Relaxed structures: I41md TaP(101) on Imm2 Cu2SnTe3(121)

3 cells of TaP(101) on 1 of Cu2SnTe3(121), with [13-1] along [10-1]; the film is strained by −2.9% and −4.1% in the plane and +2.8% along its normal. The learned potential PET-MAD placed the film on the substrate, for up to three pairs of terminations. DFT then relaxed up to 6 Å on each side of the interface, with the rest of the substrate held and the rest of the film rigid, and the same atoms of each slab alone.

The interface (8 Cu, 24 P, 4 Sn, 24 Ta and 12 Te atoms), relaxed in r2SCAN+rVV10:
72
Lattice="7.4419 0 0 1.179 7.3609 0 0 0 38.4" pbc="T T F"
Te 1.252 3.484 6.744
Te 4.722 5.601 7.791
Cu 3.362 3.556 8.213
Cu 1.919 1.595 8.275
Sn 7.313 5.026 8.575
Te 7.372 0.136 8.897
Cu 3.55 6.914 9.701
Te 3.842 1.755 9.995
Cu 6.296 1.415 10.784
Te 7.188 3.768 11.156
Sn 2.49 3.436 11.772
Te 3.724 5.897 12.091
Cu 6.079 5.315 12.894
Te 6.251 0.151 12.985
Cu 2.349 7.096 13.84
Te 2.313 2.014 14.204
Sn 5.087 1.585 15.143
Te 6.106 4.232 15.227
Cu 1.123 3.773 15.57
Te 2.613 5.758 16.018
Sn 7.277 0.589 16.954
Cu 4.771 4.805 17.396
Te 1.232 2.986 18.134
Te 3.663 0.203 18.167
P 4.447 3.351 19.195
P 6.534 0.783 19.438
P 2.276 5.753 19.447
Ta 1.492 0.74 19.991
Ta 6.726 3.209 20.095
Ta 4.701 5.599 20.112
Ta 4.481 1.237 20.722
Ta 2.408 3.674 20.749
Ta 7.743 6.101 20.834
P 0.723 2.235 21.861
P 6.082 4.689 21.921
P 3.988 7.165 21.876
P 5.814 0.259 22.645
P 3.748 2.712 22.631
P 1.66 5.143 22.661
Ta 0.763 0.164 23.265
Ta 6.129 2.615 23.271
Ta 4.036 5.085 23.273
Ta 3.785 0.64 24.043
Ta 1.706 3.074 24.035
Ta 7.058 5.542 24.052
P 7.456 1.639 25.17
P 5.369 4.093 25.17
P 3.281 6.546 25.17
P 3.043 2.111 25.939
P 0.956 4.565 25.939
P 6.31 7.019 25.939
Ta 5.425 2.025 26.545
Ta 3.337 4.478 26.545
Ta 1.249 6.932 26.545
Ta 3.096 0.037 27.313
Ta 1.008 2.49 27.313
Ta 6.362 4.944 27.313
P 6.761 1.047 28.406
P 4.673 3.501 28.406
P 2.586 5.954 28.406
P 2.346 1.514 29.238
P 7.701 3.967 29.238
P 5.613 6.421 29.238
Ta 4.752 1.45 29.816
Ta 2.664 3.903 29.816
Ta 8.019 6.357 29.816
Ta 7.688 1.839 30.474
Ta 5.601 4.293 30.474
Ta 3.513 6.746 30.474
P 6.132 0.511 31.732
P 4.045 2.965 31.732
P 1.957 5.418 31.732

The strained slab of I41md TaP(101) alone (24 P and 24 Ta atoms), relaxed in r2SCAN+rVV10:
48
Lattice="7.4419 0 0 1.179 7.3609 0 0 0 25.6" pbc="T T F"
P 6.544 0.887 6.633
P 4.456 3.341 6.632
P 2.369 5.795 6.632
Ta 1.47 0.788 7.323
Ta 6.824 3.242 7.323
Ta 4.737 5.695 7.323
Ta 4.52 1.279 8.024
Ta 2.433 3.733 8.024
Ta 7.787 6.186 8.024
P 0.754 2.294 9.125
P 6.108 4.748 9.125
P 4.02 7.201 9.125
P 5.848 0.293 9.904
P 3.76 2.747 9.904
P 1.672 5.2 9.904
Ta 0.794 0.212 10.501
Ta 6.148 2.666 10.501
Ta 4.061 5.12 10.501
Ta 3.808 0.671 11.288
Ta 1.72 3.125 11.288
Ta 7.075 5.578 11.288
P 7.475 1.68 12.413
P 5.387 4.133 12.413
P 3.3 6.587 12.413
P 3.062 2.152 13.182
P 0.974 4.606 13.182
P 6.329 7.059 13.182
Ta 5.443 2.066 13.788
Ta 3.356 4.519 13.788
Ta 1.268 6.973 13.788
Ta 3.115 0.078 14.556
Ta 1.027 2.531 14.556
Ta 6.381 4.985 14.556
P 6.78 1.088 15.649
P 4.692 3.542 15.649
P 2.604 5.995 15.649
P 2.365 1.554 16.481
P 7.719 4.008 16.481
P 5.632 6.461 16.481
Ta 4.771 1.49 17.059
Ta 2.683 3.944 17.059
Ta 8.037 6.398 17.059
Ta 7.707 1.88 17.717
Ta 5.619 4.333 17.717
Ta 3.532 6.787 17.717
P 6.151 0.552 18.975
P 4.063 3.006 18.975
P 1.976 5.459 18.975

The interface (8 Cu, 24 P, 4 Sn, 24 Ta and 12 Te atoms), relaxed in r2SCAN+rVV10:
72
Lattice="7.4419 0 0 1.179 7.3609 0 0 0 38.4" pbc="T T F"
Te 1.252 3.484 6.883
Te 4.722 5.601 7.931
Cu 1.919 1.595 8.414
Cu 3.362 3.556 8.352
Sn 7.313 5.026 8.715
Te 7.372 0.136 9.037
Cu 3.55 6.914 9.841
Te 3.842 1.755 10.135
Cu 6.296 1.415 10.924
Te 7.188 3.768 11.295
Sn 2.49 3.436 11.912
Te 3.724 5.897 12.231
Cu 6.079 5.315 13.034
Te 6.307 0.101 13.118
Cu 2.376 7.032 14.079
Te 2.276 2.016 14.319
Sn 5.057 1.709 15.028
Te 6.153 4.276 15.384
Cu 1.155 3.809 15.775
Te 2.686 5.755 16.255
Cu 5.083 5.412 17.503
Te 4.669 0.553 17.559
Te 1.456 2.364 17.835
Sn 1.191 7.194 18.172
P 5.338 4.804 19.69
P 7.394 2.375 19.841
P 3.311 7.117 19.81
P 2.886 2.72 20.541
P 8.25 5.158 20.466
P 4.982 0.267 20.569
Ta 7.38 0.195 21.138
Ta 5.29 2.694 21.088
Ta 3.212 5.092 21.173
Ta 2.937 0.667 21.913
Ta 6.217 5.558 21.901
Ta 0.866 3.131 21.963
P 6.618 1.682 23.024
P 4.551 4.131 23.043
P 2.447 6.593 23.045
P 2.206 2.143 23.834
P 7.556 4.607 23.831
P 5.467 7.05 23.816
Ta 4.588 2.054 24.435
Ta 2.502 4.513 24.427
Ta 7.849 6.973 24.427
Ta 2.246 0.068 25.213
Ta 7.6 2.522 25.213
Ta 5.512 4.975 25.213
P 5.922 1.076 26.331
P 3.834 3.529 26.331
P 1.746 5.983 26.331
P 1.457 1.507 27.11
P 6.811 3.961 27.11
P 4.724 6.414 27.11
Ta 3.859 1.437 27.658
Ta 1.772 3.89 27.658
Ta 7.126 6.344 27.658
Ta 6.887 1.905 28.531
Ta 4.8 4.359 28.531
Ta 2.712 6.813 28.531
P 5.163 0.432 29.489
P 3.075 2.886 29.489
P 0.987 5.34 29.489
P 0.784 0.93 30.513
P 6.138 3.384 30.513
P 4.05 5.838 30.513
Ta 3.234 0.906 30.926
Ta 1.147 3.36 30.926
Ta 6.501 5.813 30.926
Ta 6.005 1.16 31.57
Ta 3.918 3.613 31.57
Ta 1.83 6.067 31.57

The strained slab of I41md TaP(101) alone (24 P and 24 Ta atoms), relaxed in r2SCAN+rVV10:
48
Lattice="7.4419 0 0 1.179 7.3609 0 0 0 25.6" pbc="T T F"
P 7.496 2.43 6.887
P 5.408 4.885 6.887
P 3.32 7.338 6.887
P 5.016 0.317 7.629
P 2.928 2.771 7.629
P 0.841 5.225 7.628
Ta 7.445 0.271 8.236
Ta 5.357 2.724 8.236
Ta 3.269 5.178 8.236
Ta 3.005 0.72 9.058
Ta 0.917 3.173 9.058
Ta 6.271 5.627 9.058
P 6.672 1.729 10.142
P 4.584 4.182 10.142
P 2.497 6.636 10.142
P 2.252 2.194 10.95
P 7.606 4.648 10.95
P 5.518 7.102 10.95
Ta 4.636 2.109 11.547
Ta 2.549 4.562 11.547
Ta 7.903 7.016 11.547
Ta 2.295 0.116 12.329
Ta 7.649 2.57 12.329
Ta 5.561 5.024 12.329
P 5.971 1.124 13.448
P 3.883 3.578 13.448
P 1.796 6.031 13.448
P 1.506 1.555 14.227
P 6.861 4.009 14.227
P 4.773 6.463 14.227
Ta 3.909 1.485 14.774
Ta 1.821 3.939 14.774
Ta 7.175 6.392 14.774
Ta 6.937 1.954 15.648
Ta 4.849 4.407 15.648
Ta 2.761 6.861 15.648
P 5.212 0.481 16.606
P 3.124 2.934 16.606
P 1.037 5.388 16.606
P 0.833 0.979 17.63
P 6.187 3.433 17.63
P 4.1 5.886 17.63
Ta 3.283 0.954 18.043
Ta 1.196 3.408 18.043
Ta 6.55 5.862 18.043
Ta 6.055 1.208 18.687
Ta 3.967 3.662 18.687
Ta 1.879 6.115 18.687
